Relaxed point defects in Na2BeSiO4 (Pca21)

Each is one defect in a periodic cell, named by the atoms that it adds and removes. Nearby atoms may have rearranged, and its site needn't be the most stable one. Unless it was free, the lattice is the bulk crystal's, which may come from another functional.

O in place of one Si atom (Be16Na32O65Si15, charge -2), loosely relaxed in r2SCAN:
128
Lattice="0 -9.7956 0 -9.8379 0 0 0 0 -13.8164" pbc="T T T"
Na -9.734 -4.925 -13.702
Be -2.29 -2.499 -13.685
Be -7.184 -2.399 -13.711
Na -4.891 -0.026 -13.723
O -1.252 -6.53 -13.399
O -5.708 -3.016 -13.216
O -0.819 -1.985 -13.213
O -5.963 -7.905 -13.128
O -8.051 -6.228 -12.765
O -3.391 -8.004 -12.646
O -8.107 -2.148 -12.405
O -3.18 -2.767 -12.33
Na -7.642 -9.475 -12.184
Na -2.318 -4.957 -12.202
Si -4.807 -7.517 -12.022
Si -4.753 -2.544 -11.971
Si -9.673 -2.374 -11.966
Na -2.308 -0.254 -12.016
O -0.107 -9.371 -11.823
Na -7.094 -4.467 -11.791
O -8.68 -7.065 -11.736
O -4.945 -5.907 -11.734
O -0.077 -3.983 -11.684
O -5.119 -0.996 -11.635
Na -1.093 -7.487 -11.464
O -5.088 -8.333 -10.63
O -5.082 -3.455 -10.649
O -9.064 -6.311 -10.513
O -0.124 -1.719 -10.496
Be -4.76 -5.047 -10.363
Be -9.722 -0.061 -10.415
Be -9.488 -4.674 -10.335
Na -7.178 -2.031 -10.331
Be -4.806 -0.115 -10.298
Na -2.209 -2.638 -10.15
Na -7.092 -7.352 -10.01
O -8.134 -9.518 -9.859
O -3.239 -5.412 -9.853
O -3.27 -0.521 -9.815
O -8.113 -4.056 -9.669
O -0.877 -9.212 -9.2
O -5.852 -5.486 -9.18
O -0.8 -4.55 -9.166
O -5.785 -0.575 -9.041
Na -4.432 -7.286 -8.748
Si -7.229 -9.787 -8.557
Na -9.823 -7.279 -8.551
Si -2.262 -5.019 -8.628
Si -2.257 -0.045 -8.633
Si -7.18 -4.77 -8.541
Na -9.643 -2.536 -8.467
Na -4.786 -2.477 -8.537
O -2.962 -3.775 -7.821
O -6.913 -8.424 -7.718
O -7.972 -5.917 -7.678
O -1.825 -1.362 -7.737
O -2.976 -8.764 -7.636
O -1.961 -6.243 -7.595
O -7.931 -1.117 -7.61
O -6.669 -3.587 -7.532
Na -4.943 -9.627 -6.976
Na -4.839 -4.816 -6.986
Na -0.029 -0.121 -6.967
Na -0.075 -5.034 -6.879
Be -2.605 -2.48 -6.855
Be -2.693 -7.43 -6.751
Be -7.64 -7.285 -6.811
Be -7.51 -2.422 -6.73
O -4.188 -6.836 -6.352
O -9.125 -7.893 -6.318
O -4.061 -1.845 -6.33
O -8.96 -3.092 -6.243
O -1.703 -2.912 -5.567
O -6.739 -6.984 -5.479
O -6.625 -1.988 -5.461
O -1.825 -7.732 -5.403
Na -7.538 -4.768 -5.262
Na -7.573 -9.592 -5.206
Na -2.646 -5.159 -5.15
Na -2.706 -0.15 -5.166
Si -0.246 -7.462 -5.057
Si -5.166 -7.26 -5.112
Si -0.172 -2.58 -5.092
Si -5.066 -2.334 -5.126
O -4.776 -3.926 -4.896
O -4.903 -8.848 -4.826
O -9.797 -5.876 -4.779
O -9.723 -0.991 -4.828
O -4.812 -6.369 -3.793
O -4.752 -1.507 -3.753
O -9.734 -8.34 -3.725
O -9.774 -3.397 -3.702
Be -5.119 -9.726 -3.455
Be -5.091 -4.75 -3.503
Be -0.206 -5.001 -3.407
Na -2.656 -2.675 -3.401
Na -7.629 -2.262 -3.351
Be -0.184 -0.151 -3.426
Na -7.705 -7.207 -3.294
Na -2.72 -7.467 -3.175
O -6.664 -4.395 -3.123
O -6.672 -9.361 -2.962
O -1.741 -0.564 -3.018
O -1.75 -5.325 -2.944
O -4.102 -9.281 -2.288
O -8.979 -5.446 -2.27
O -4.084 -4.219 -2.344
O -8.994 -0.617 -2.218
Si -7.55 -4.813 -1.818
Si -2.674 -0.077 -1.763
Si -7.612 -9.729 -1.671
Na -5.163 -7.424 -1.73
Si -2.762 -4.96 -1.709
Na -5.007 -2.328 -1.586
Na -0.127 -2.581 -1.546
Na -0.179 -7.266 -1.445
O -6.753 -6.014 -1.055
O -1.938 -8.636 -1.04
O -3.368 -6.303 -1.022
O -7.863 -3.513 -0.896
O -8.016 -8.383 -0.833
O -2.053 -3.851 -0.751
O -3.024 -1.315 -0.758
O -6.83 -1.023 -0.744
Na -0.156 -9.641 -0.092
Be -2.439 -7.32 -0.05
Be -7.216 -7.178 -0.009
Na -5.005 -5.057 -0.034

O in place of one Si atom (Be16Na32O65Si15, charge -4), loosely relaxed in r2SCAN:
128
Lattice="0 -9.7956 0 -9.8379 0 0 0 0 -13.8164" pbc="T T T"
O -8.66 -3.065 -13.806
Na -9.692 -9.734 -13.685
Be -2.2 -7.404 -13.696
Be -2.354 -2.488 -13.736
Be -7.108 -7.388 -13.648
Be -7.364 -2.219 -13.498
O -0.707 -6.778 -13.256
O -0.994 -1.791 -13.158
O -5.663 -8.104 -13.128
O -5.949 -3.026 -13.076
Na -1.981 -4.965 -12.457
O -3.317 -2.967 -12.507
O -3.121 -7.741 -12.376
O -8.061 -7.198 -12.273
Si -9.528 -2.381 -12.276
Na -7.174 -4.885 -12.226
O -8.073 -1.494 -12.226
Na -2.292 -0.189 -12.068
Si -4.689 -7.497 -11.976
Si -9.659 -7.279 -11.972
Si -4.818 -2.597 -11.984
Na -7.084 -9.414 -11.837
O -0.286 -8.807 -11.663
O -5.047 -5.928 -11.695
O -0.046 -3.898 -11.687
O -4.976 -0.989 -11.732
O -0.115 -6.362 -10.654
O -0.167 -1.523 -10.719
O -4.979 -8.336 -10.586
O -5.046 -3.431 -10.6
Na -2.111 -2.713 -10.482
Be -9.785 -9.761 -10.384
Be -4.706 -5.03 -10.363
Be -9.625 -4.762 -10.379
Na -2.197 -7.471 -10.271
Na -7.254 -2.326 -10.264
Be -4.787 -0.168 -10.341
Na -7.138 -7.147 -10.166
O -3.121 -5.332 -10.004
O -8.029 -4.498 -9.954
O -8.278 -9.21 -9.792
O -3.308 -0.608 -9.822
O -5.941 -0.621 -9.255
O -1.004 -9.209 -9.17
O -5.701 -5.512 -9.114
O -0.791 -4.347 -9.117
Si -2.244 -4.96 -8.683
Si -7.291 -9.758 -8.62
Na -9.713 -7.358 -8.581
Si -7.131 -4.868 -8.647
Na -9.813 -2.349 -8.571
Si -2.367 -0.094 -8.6
Na -4.767 -2.418 -8.526
Na -4.858 -7.455 -8.435
O -1.92 -6.301 -7.79
O -7.941 -6.039 -7.841
O -3.024 -3.818 -7.841
O -8.055 -1.128 -7.776
O -3.163 -8.757 -7.726
O -6.809 -8.503 -7.693
O -6.788 -3.561 -7.748
O -1.879 -1.345 -7.697
Na -9.781 -4.94 -6.987
Na -4.876 -4.676 -6.894
Na -0.092 -0.075 -6.936
Be -2.688 -7.446 -6.845
Be -7.566 -7.312 -6.841
Be -2.663 -2.523 -6.831
Be -7.476 -2.372 -6.788
Na -5.114 -0.043 -6.727
O -9.008 -7.915 -6.33
O -4.048 -6.697 -6.274
O -4.027 -1.908 -6.288
O -8.809 -3.084 -6.137
O -1.567 -2.997 -5.764
O -6.439 -1.789 -5.749
O -1.734 -7.92 -5.619
O -6.636 -6.833 -5.648
Na -2.436 -5.129 -5.399
Na -2.73 -0.266 -5.163
Si -0.218 -7.482 -5.147
Si -5.135 -7.109 -5.105
Si -0.139 -2.597 -5.106
O -0.181 -5.865 -4.961
Na -7.551 -4.726 -5.008
Na -7.637 -9.748 -4.936
O -4.168 -3.892 -4.882
Si -5.103 -2.438 -4.928
O -9.832 -0.984 -4.878
O -4.791 -8.667 -4.772
O -9.754 -8.343 -3.794
O -6.085 -3.384 -3.764
O -4.523 -1.31 -3.824
O -4.971 -6.227 -3.745
O -0.168 -3.374 -3.678
Be -4.925 -4.536 -3.598
Na -2.589 -2.762 -3.555
Na -2.79 -7.466 -3.486
Be -0.378 -5.028 -3.531
Be -0.175 -0.155 -3.481
Be -4.982 -9.609 -3.449
O -1.928 -5.351 -3.065
O -6.527 -9.306 -2.923
O -8.043 -5.032 -2.919
O -1.671 -0.509 -2.913
Na -7.312 -6.995 -2.703
Na -7.858 -2.931 -2.492
O -9.32 -5.643 -2.431
O -8.914 -0.633 -2.366
O -3.961 -9.082 -2.242
O -4.145 -4.331 -2.139
Na -5.091 -2.366 -1.856
Si -7.53 -0.026 -1.753
Si -2.704 -4.945 -1.696
Si -2.629 -0.045 -1.682
Na -0.084 -7.584 -1.642
Na -0.346 -2.432 -1.558
Na -4.977 -7.193 -1.5
O -6.82 -1.225 -0.91
O -7.928 -8.576 -0.775
O -2.982 -6.261 -0.761
O -1.95 -3.804 -0.821
O -3.126 -1.338 -0.818
O -1.836 -8.768 -0.736
O -6.798 -6.114 -0.55
Na -8.882 -5.172 -0.386
Na -5.047 -4.913 -0.074
Na -4.972 -0.229 -0.066

O in place of one Si atom (Be16Na32O65Si15, charge +1, atomic moments summing to 0.8 μB), loosely relaxed in r2SCAN:
128
Lattice="0 -9.7956 0 -9.8379 0 0 0 0 -13.8164" pbc="T T T"
Na -9.754 -9.721 -13.776
Be -7.312 -7.353 -13.763
Na -4.846 -0.043 -13.814
Be -2.324 -7.401 -13.693
Be -2.27 -2.519 -13.669
Be -7.167 -2.311 -13.685
O -5.812 -7.819 -13.314
O -0.922 -6.712 -13.18
O -5.763 -3.054 -13.219
O -0.85 -1.849 -13.182
O -8.183 -6.841 -12.528
O -3.281 -7.782 -12.435
O -3.202 -2.887 -12.393
O -8.111 -1.892 -12.392
Na -2.235 -5.012 -12.121
Na -7.307 -4.599 -12.09
Na -2.277 -0.159 -12.09
Na -7.15 -9.586 -12.019
Si -4.828 -7.432 -12.044
Si -9.709 -7.181 -12.019
Si -4.762 -2.58 -12.005
Si -9.657 -2.287 -11.989
O -0.14 -8.763 -11.716
O -5.11 -5.858 -11.726
O -0.017 -3.887 -11.726
O -5.031 -0.989 -11.744
O -5.188 -8.332 -10.727
O -0.101 -6.34 -10.637
O -5.092 -3.414 -10.638
O -0.151 -1.439 -10.63
Be -4.812 -5.015 -10.354
Be -4.805 -0.118 -10.378
Be -9.709 -9.633 -10.341
Na -2.217 -7.505 -10.304
Na -7.207 -7.09 -10.318
Be -9.69 -4.74 -10.338
Na -2.256 -2.57 -10.259
Na -7.179 -2.27 -10.207
O -8.175 -9.223 -9.878
O -3.265 -5.409 -9.898
O -3.255 -0.433 -9.879
O -8.17 -4.384 -9.793
O -0.94 -4.278 -9.2
O -5.837 -0.578 -9.19
O -0.914 -9.198 -9.139
O -5.828 -5.482 -9.141
Si -2.318 -4.961 -8.653
Si -7.228 -9.71 -8.646
Na -4.82 -7.416 -8.59
Si -7.2 -4.822 -8.564
Na -9.757 -2.394 -8.553
Si -2.312 -0.05 -8.607
Na -9.68 -7.321 -8.536
Na -4.815 -2.482 -8.539
O -8.002 -1.093 -7.821
O -3.056 -8.723 -7.689
O -6.8 -8.439 -7.716
O -1.879 -6.247 -7.738
O -3.067 -3.832 -7.739
O -1.938 -1.363 -7.699
O -7.935 -5.953 -7.635
O -6.782 -3.53 -7.647
Na -4.993 -9.712 -6.951
Na -0.064 -4.969 -7.009
Na -4.941 -4.818 -6.98
Na -0.021 -0.118 -6.968
Be -2.639 -7.395 -6.843
Be -7.534 -7.332 -6.786
Be -2.644 -2.553 -6.809
Be -7.591 -2.335 -6.841
O -8.98 -7.958 -6.29
O -4.068 -6.752 -6.328
O -9.001 -3.027 -6.311
O -4.094 -1.933 -6.233
O -6.693 -1.797 -5.583
O -1.705 -7.716 -5.517
O -6.597 -6.977 -5.475
Na -7.63 -4.805 -5.467
O -1.719 -2.989 -5.529
Na -2.546 -0.157 -5.262
Na -2.373 -5.285 -5.236
Si -0.141 -7.475 -5.095
Si -5.032 -7.278 -5.121
Si -0.176 -2.593 -5.104
Si -5.214 -2.155 -5.094
Na -7.662 -9.604 -4.989
O -5.118 -3.859 -4.851
O -0.012 -0.99 -4.856
O -4.721 -8.852 -4.823
O -9.693 -5.879 -4.81
O -4.623 -6.433 -3.762
O -6.172 -4.202 -3.786
O -9.697 -8.337 -3.735
O -9.704 -3.446 -3.728
O -4.845 -1.472 -3.684
Be -0.111 -5.015 -3.458
Be -5.024 -9.64 -3.406
Be -4.836 -4.96 -3.383
Na -2.685 -2.558 -3.393
Be -0.118 -0.161 -3.448
Na -2.6 -7.591 -3.312
Na -7.557 -7.09 -3.31
O -6.517 -9.158 -2.903
O -1.558 -5.474 -2.861
Na -7.68 -2.677 -2.891
O -1.621 -0.521 -2.888
O -8.826 -0.648 -2.366
O -3.909 -4.308 -2.335
O -3.958 -9.23 -2.247
O -8.938 -5.605 -2.129
O -7.596 -5.112 -1.879
Si -7.501 -9.729 -1.734
Na -5.027 -7.407 -1.676
Si -2.563 -4.999 -1.662
Si -2.594 -0.092 -1.656
Na -0.154 -7.48 -1.586
Na -4.953 -2.399 -1.564
Na -0.243 -2.422 -1.617
O -6.83 -6.072 -1.115
O -8.034 -8.499 -0.789
O -3.096 -6.288 -0.824
O -3.025 -1.398 -0.783
O -6.715 -1.045 -0.832
O -1.875 -8.753 -0.732
O -1.871 -3.866 -0.734
O -8.173 -3.295 -0.614
Na -5.004 -5.061 -0.064
Na -9.669 -4.839 -0.059

O in place of one Si atom (Be16Na32O65Si15, charge -1, atomic moments summing to 0.8 μB), loosely relaxed in r2SCAN:
128
Lattice="0 -9.7956 0 -9.8379 0 0 0 0 -13.8164" pbc="T T T"
Be -7.252 -7.208 -13.805
Na -9.751 -4.953 -13.687
Be -2.283 -2.506 -13.709
Be -7.193 -2.376 -13.714
Na -4.911 -0.033 -13.744
O -1.249 -6.631 -13.325
O -5.719 -3.007 -13.222
O -0.827 -1.914 -13.226
O -6.006 -7.926 -13.091
O -8.187 -6.308 -12.745
O -3.434 -8.032 -12.636
O -3.174 -2.756 -12.357
O -8.117 -2.057 -12.414
Na -2.268 -4.938 -12.164
Na -7.585 -9.464 -12.127
Na -2.38 -0.324 -12.073
Si -4.849 -7.524 -11.998
Si -4.749 -2.54 -11.988
Si -9.673 -2.352 -12.001
Na -7.052 -4.549 -11.911
O -0.14 -9.276 -11.821
O -4.949 -5.909 -11.744
O -0.089 -3.935 -11.696
O -5.101 -0.988 -11.654
O -8.429 -6.965 -11.464
Na -1.432 -7.556 -11.283
O -9.474 -6.341 -10.664
O -5.056 -3.455 -10.666
O -5.086 -8.328 -10.596
O -0.155 -1.6 -10.577
Be -9.723 -9.768 -10.359
Be -4.721 -5.041 -10.377
Be -9.495 -4.698 -10.363
Na -7.144 -2.11 -10.347
Be -4.818 -0.121 -10.297
Na -2.237 -2.619 -10.146
O -3.172 -5.407 -9.913
O -8.173 -9.448 -9.832
Na -7.008 -7.349 -9.784
O -8.052 -4.198 -9.795
O -3.283 -0.505 -9.816
O -0.921 -9.166 -9.222
O -5.757 -5.474 -9.155
O -0.771 -4.512 -9.17
O -5.826 -0.61 -9.078
Na -4.335 -7.248 -8.748
Na -9.814 -7.27 -8.555
Si -2.234 -5.002 -8.65
Si -7.141 -4.805 -8.586
Si -7.249 -0.018 -8.554
Si -2.278 -0.034 -8.625
Na -9.664 -2.518 -8.508
Na -4.797 -2.493 -8.543
O -2.958 -3.768 -7.854
O -7.939 -5.993 -7.785
O -1.82 -1.357 -7.76
O -6.901 -8.49 -7.666
O -7.981 -1.155 -7.653
O -2.979 -8.759 -7.615
O -1.95 -6.244 -7.633
O -6.719 -3.595 -7.578
Na -4.952 -9.635 -6.982
Na -4.839 -4.776 -6.966
Na -0.014 -5.068 -6.907
Be -2.604 -2.48 -6.869
Na -0.044 -0.104 -6.947
Be -7.619 -7.303 -6.812
Be -7.541 -2.44 -6.75
Be -2.679 -7.409 -6.742
O -9.107 -7.883 -6.322
O -4.155 -6.791 -6.328
O -4.068 -1.862 -6.349
O -8.97 -3.111 -6.248
O -1.711 -2.907 -5.574
O -6.719 -6.945 -5.499
O -6.631 -2.002 -5.49
O -1.803 -7.712 -5.409
Na -7.564 -9.594 -5.208
Na -2.613 -5.146 -5.151
Na -7.518 -4.735 -5.209
Na -2.711 -0.14 -5.197
Si -0.225 -7.452 -5.059
Si -5.153 -7.235 -5.11
Si -0.177 -2.59 -5.098
Si -5.07 -2.326 -5.132
O -4.786 -3.915 -4.865
O -4.886 -8.824 -4.825
O -9.756 -5.87 -4.776
O -9.721 -1.001 -4.834
O -4.824 -6.36 -3.767
O -4.758 -1.482 -3.77
O -9.72 -8.34 -3.732
O -9.777 -3.402 -3.701
Be -5.116 -9.701 -3.459
Be -5.079 -4.746 -3.475
Be -0.181 -5.004 -3.407
Na -2.673 -2.657 -3.411
Na -7.639 -2.255 -3.365
Be -0.18 -0.149 -3.443
Na -7.689 -7.196 -3.303
Na -2.733 -7.482 -3.217
O -6.667 -9.34 -2.975
O -6.638 -4.373 -3.044
O -1.742 -0.535 -3.035
O -1.716 -5.364 -2.932
O -4.101 -9.264 -2.271
O -8.965 -5.449 -2.252
O -4.053 -4.232 -2.309
O -8.994 -0.619 -2.234
Si -7.552 -4.807 -1.763
Si -2.678 -0.091 -1.772
Si -7.61 -9.729 -1.698
Na -5.153 -7.388 -1.701
Si -2.72 -4.964 -1.709
Na -0.122 -2.574 -1.553
Na -5.047 -2.345 -1.623
Na -0.183 -7.286 -1.507
O -1.936 -8.682 -0.984
O -3.28 -6.311 -0.973
O -6.769 -5.997 -0.967
O -8.019 -8.392 -0.842
O -7.905 -3.517 -0.838
O -3.03 -1.365 -0.811
O -6.831 -1.026 -0.772
O -1.988 -3.899 -0.712
Na -0.107 -9.634 -0.116
Be -2.472 -7.425 -0.032
Na -4.954 -5.027 -0.043

O in place of one Si atom (Be16Na32O65Si15, charge -3, atomic moments summing to 0.9 μB), loosely relaxed in r2SCAN:
128
Lattice="0 -9.7956 0 -9.8379 0 0 0 0 -13.8164" pbc="T T T"
Na -9.686 -9.734 -13.724
Be -7.206 -7.358 -13.722
Be -2.252 -7.431 -13.744
Be -2.312 -2.515 -13.711
Be -7.334 -2.18 -13.474
O -0.798 -6.793 -13.254
O -5.729 -7.997 -13.194
O -0.967 -1.788 -13.152
O -5.913 -2.999 -13.109
O -3.294 -2.976 -12.503
O -3.17 -7.757 -12.432
O -8.125 -7.15 -12.359
Na -7.301 -4.784 -12.363
Na -2.14 -5.054 -12.239
Si -9.517 -2.358 -12.239
O -8.038 -1.521 -12.172
Na -2.292 -0.195 -12.072
Si -4.725 -7.46 -12.024
Si -9.708 -7.289 -11.997
Si -4.797 -2.578 -11.996
Na -7.072 -9.409 -11.844
O -4.926 -0.964 -11.754
O -0.278 -8.828 -11.681
O -5.026 -5.88 -11.745
O -0.03 -3.914 -11.731
O -0.165 -6.373 -10.681
O -0.16 -1.533 -10.707
O -5.019 -8.31 -10.643
O -5.033 -3.403 -10.606
Na -2.123 -2.676 -10.462
Be -9.774 -9.76 -10.377
Be -4.717 -5.01 -10.375
Be -9.628 -4.781 -10.399
Be -4.776 -0.142 -10.355
Na -2.246 -7.51 -10.265
Na -7.17 -7.089 -10.27
Na -7.22 -2.365 -10.203
O -3.125 -5.32 -9.994
O -8.035 -4.567 -9.988
O -8.263 -9.178 -9.797
O -3.296 -0.568 -9.799
O -5.916 -0.585 -9.264
O -0.982 -9.217 -9.163
O -5.697 -5.528 -9.153
O -0.783 -4.352 -9.14
Si -2.234 -4.951 -8.678
Si -7.124 -4.894 -8.677
Si -7.276 -9.741 -8.63
Na -9.7 -7.36 -8.606
Na -9.8 -2.372 -8.555
Si -2.341 -0.089 -8.57
Na -4.885 -7.482 -8.455
Na -4.725 -2.388 -8.529
O -1.913 -6.283 -7.771
O -7.904 -6.047 -7.822
O -2.985 -3.806 -7.812
O -6.78 -3.552 -7.835
O -8.027 -1.137 -7.807
O -3.124 -8.748 -7.688
O -1.854 -1.343 -7.664
O -6.814 -8.52 -7.646
Na -9.759 -4.992 -6.989
Na -4.883 -4.65 -6.924
Be -7.461 -2.411 -6.853
Na -0.037 -0.103 -6.944
Be -2.707 -7.408 -6.837
Be -7.578 -7.323 -6.821
Be -2.634 -2.519 -6.783
Na -5.106 -0.054 -6.728
O -9.062 -7.901 -6.358
O -4.116 -6.691 -6.325
O -3.999 -1.899 -6.261
O -8.817 -3.097 -6.215
O -6.433 -1.881 -5.775
O -1.55 -2.995 -5.654
O -1.779 -7.777 -5.536
O -6.696 -6.886 -5.545
Na -2.436 -5.141 -5.384
Na -2.745 -0.213 -5.172
Si -0.221 -7.467 -5.139
Si -5.137 -7.113 -5.11
Si -0.071 -2.612 -5.105
Na -7.594 -0.119 -4.963
O -0.011 -5.866 -4.874
O -4.186 -3.902 -4.892
Si -5.1 -2.457 -4.93
O -9.759 -1.003 -4.862
O -4.773 -8.666 -4.77
Na -7.629 -4.671 -4.818
O -9.715 -8.342 -3.802
O -4.934 -6.216 -3.761
O -4.552 -1.325 -3.823
O -9.742 -3.431 -3.695
O -6.094 -3.411 -3.71
Be -4.906 -4.536 -3.597
Na -2.623 -2.727 -3.568
Be -4.982 -9.625 -3.457
Be -0.298 -5.013 -3.493
Be -0.15 -0.162 -3.481
Na -2.817 -7.425 -3.384
Na -7.581 -7.294 -3.351
O -1.823 -5.304 -3.051
O -6.542 -9.327 -2.969
O -1.667 -0.516 -2.956
O -7.863 -5.328 -2.457
O -9.275 -5.603 -2.27
Na -7.79 -3.104 -2.254
O -8.925 -0.609 -2.325
O -3.976 -9.121 -2.232
O -4.07 -4.288 -2.162
Na -5.075 -2.338 -1.822
Si -7.524 -0.003 -1.76
Si -2.661 -4.948 -1.697
Si -2.623 -0.077 -1.709
Na -0.09 -7.588 -1.623
Na -5.135 -7.197 -1.638
Na -0.35 -2.364 -1.58
O -7.931 -8.494 -0.857
O -3.011 -6.313 -0.866
O -3.077 -1.392 -0.853
O -6.801 -1.143 -0.86
O -1.838 -8.795 -0.763
O -1.87 -3.88 -0.756
O -6.816 -5.991 -0.571
Na -9.557 -4.939 -0.163
Na -4.964 -4.88 -0.072
Na -4.909 -0.146 -0.069
O -8.615 -3.03 -0.015

Na in place of one O atom (Be16Na33O63Si16, charge +1), loosely relaxed in r2SCAN:
128
Lattice="0 -9.7956 0 -9.8379 0 0 0 0 -13.8164" pbc="T T T"
Be -7.203 -7.306 -13.768
Na -4.995 -5.054 -13.811
Na -9.79 -4.805 -13.795
Na -4.87 -0.104 -13.788
Be -2.311 -7.423 -13.691
Be -2.302 -2.474 -13.697
Be -7.198 -2.431 -13.709
O -5.776 -7.934 -13.231
O -0.876 -6.765 -13.203
O -5.774 -3.078 -13.204
O -0.853 -1.859 -13.205
O -8.13 -6.856 -12.511
O -3.222 -7.86 -12.408
O -3.222 -2.832 -12.407
O -8.133 -2.083 -12.423
Na -2.322 -5.051 -12.155
Na -7.243 -9.646 -12.096
Na -7.196 -4.696 -12.053
Si -4.771 -7.505 -12.008
Si -9.656 -7.221 -12.037
Si -4.785 -2.585 -11.995
Si -9.689 -2.339 -11.999
Na -2.259 -0.205 -12.009
O -0.022 -8.821 -11.773
O -5.021 -5.915 -11.722
O -0.151 -3.92 -11.708
O -5.129 -1.015 -11.692
O -5.118 -8.354 -10.654
O -0.088 -6.394 -10.654
O -5.076 -3.455 -10.644
O -0.146 -1.462 -10.65
Be -9.719 -9.648 -10.36
Be -4.761 -5.041 -10.369
Be -9.67 -4.792 -10.359
Na -2.244 -7.454 -10.279
Na -7.192 -7.182 -10.313
Na -2.243 -2.65 -10.26
Na -7.14 -2.268 -10.263
Be -4.849 -0.149 -10.329
O -3.191 -5.345 -9.924
O -8.116 -4.425 -9.909
O -8.221 -9.271 -9.78
O -3.321 -0.575 -9.836
O -0.998 -9.153 -9.276
O -5.794 -5.526 -9.174
O -0.819 -4.341 -9.144
O -5.894 -0.58 -9.114
Si -2.251 -4.939 -8.66
Si -7.175 -4.831 -8.652
Na -4.735 -2.402 -8.587
Si -2.33 -0.051 -8.649
Si -7.274 -9.727 -8.54
Na -4.886 -7.477 -8.543
Na -9.715 -7.342 -8.538
Na -9.733 -2.366 -8.544
O -3.096 -8.71 -7.767
O -2.972 -3.727 -7.836
O -6.742 -3.502 -7.782
O -1.948 -6.229 -7.708
O -7.919 -5.918 -7.685
O -1.819 -1.302 -7.726
O -6.844 -8.449 -7.61
O -8.032 -1.073 -7.627
Na -4.721 -4.848 -7.216
Na -0.056 -5.023 -6.999
Na -4.966 -9.699 -6.931
Be -2.564 -2.467 -6.869
Be -2.689 -7.427 -6.832
Be -7.606 -7.264 -6.771
Be -7.523 -2.382 -6.817
Na -0.144 -0.021 -6.809
O -9.037 -7.864 -6.286
O -4.147 -6.772 -6.314
O -3.98 -1.831 -6.314
O -8.831 -3.217 -6.133
Na -6.665 -4.454 -5.727
O -1.783 -7.879 -5.559
O -1.637 -2.943 -5.613
O -6.525 -2.04 -5.564
O -6.699 -6.813 -5.441
Na -7.564 -9.609 -5.255
Na -2.645 -5.134 -5.207
Si -0.26 -7.384 -5.07
Si -5.135 -7.209 -5.086
Si -0.13 -2.654 -5.08
Si -4.973 -2.309 -5.117
Na -2.703 -0.178 -5.124
O -4.918 -8.805 -4.822
O -4.7 -3.909 -4.831
O -9.652 -1.09 -4.771
Na -8.347 -5.205 -4.585
O -9.749 -8.366 -3.754
O -4.759 -6.367 -3.733
O -9.832 -3.529 -3.687
O -4.697 -1.478 -3.748
Be -5.077 -9.691 -3.445
Na -2.682 -7.54 -3.377
Be -5.055 -4.784 -3.438
Na -7.587 -2.217 -3.438
Be -0.148 -0.163 -3.429
Na -2.649 -2.659 -3.338
Na -7.589 -7.4 -3.175
Be -0.365 -4.971 -3.147
O -6.687 -4.453 -3.112
O -6.628 -9.463 -2.976
O -1.689 -0.537 -2.959
O -1.812 -5.42 -2.88
O -4.028 -9.202 -2.29
O -8.989 -5.517 -2.287
O -4.121 -4.311 -2.188
O -8.967 -0.633 -2.216
Si -7.558 -4.853 -1.774
Si -2.645 -0.066 -1.723
Si -7.561 -0.008 -1.686
Na -0.149 -7.44 -1.626
Na -4.996 -7.318 -1.607
Si -2.739 -4.957 -1.613
Na -0.141 -2.471 -1.568
Na -5.028 -2.356 -1.589
O -7.951 -8.45 -0.859
O -6.805 -6.026 -0.943
O -7.943 -3.565 -0.865
O -1.909 -8.7 -0.842
O -1.917 -3.819 -0.787
O -3.055 -1.349 -0.801
O -3.121 -6.237 -0.692
O -6.807 -1.093 -0.743
Na -9.836 -9.691 -0.046
